Relaxed crystal structures

Rb3AuBr2 (I4/mmm), relaxed in r2SCAN:
{"group": "I4/mmm", "cell": {"a": 4.905, "c": 20.829}, "sites": [["Rb", "2a", 0, 0, 0], ["Rb", "4e", 0, 0, 0.3326], ["Au", "2b", 0, 0, 0.5], ["Br", "4e", 0, 0, 0.1665]]}

Rb3SBr (R3c), relaxed in r2SCAN:
{"group": "R3c", "cell": {"a": 8.52, "c": 21.989}, "sites": [["S", "6a", 0, 0, 0], ["Br", "6a", 0, 0, 0.2863], ["Rb", "18b", 0.0616, 0.362, 0.0679]]}

Rb4TeBr2 (R-3m), relaxed in r2SCAN:
{"group": "R-3m", "cell": {"a": 6.005, "c": 35.433}, "sites": [["Te", "3a", 0, 0, 0], ["Rb", "6c", 0, 0, 0.114], ["Br", "6c", 0, 0, 0.2103], ["Rb", "6c", 0, 0, 0.3033]]}

Rb3TeBr (P4/nmm), relaxed in r2SCAN:
{"group": "P4/nmm", "origin": 1, "cell": {"a": 5.962, "c": 12.853}, "sites": [["Rb", "2a", 0, 0, 0], ["Rb", "4f", 0, 0, 0.342], ["Te", "2c", 0, 0.5, 0.1685], ["Br", "2c", 0, 0.5, 0.5246]]}

Rb4TeBr2 (I4/mmm), relaxed in r2SCAN:
{"group": "I4/mmm", "cell": {"a": 5.927, "c": 17.119}, "sites": [["Te", "2a", 0, 0, 0], ["Rb", "8g", 0, 0.5, 0.1309], ["Br", "4e", 0, 0, 0.2679]]}

Rb3SeBr (R-3m), relaxed in r2SCAN:
{"group": "R-3m", "cell": {"a": 5.803, "c": 47.973}, "sites": [["Rb", "6c", 0, 0, 0.0663], ["Br", "6c", 0, 0, 0.1348], ["Rb", "6c", 0, 0, 0.2066], ["Se", "6c", 0, 0, 0.2858], ["Rb", "6c", 0, 0, 0.3579]]}

Rb5Te2Br (R3m), relaxed in r2SCAN:
{"group": "R3m", "cell": {"a": 6.032, "c": 37.36}, "sites": [["Te", "3a", 0, 0, 0], ["Rb", "3a", 0, 0, 0.1025], ["Te", "3a", 0, 0, 0.202], ["Rb", "3a", 0, 0, 0.2986], ["Rb", "3a", 0, 0, 0.5012], ["Rb", "3a", 0, 0, 0.6923], ["Br", "3a", 0, 0, 0.782], ["Rb", "3a", 0, 0, 0.8971]]}

RbAuS (Cmcm), relaxed in r2SCAN:
{"group": "Cmcm", "cell": {"a": 6.645, "b": 8.146, "c": 6.709}, "sites": [["Au", "4a", 0, 0, 0], ["S", "4c", 0, 0.1966, 0.25], ["Rb", "4c", 0, 0.6254, 0.25]]}
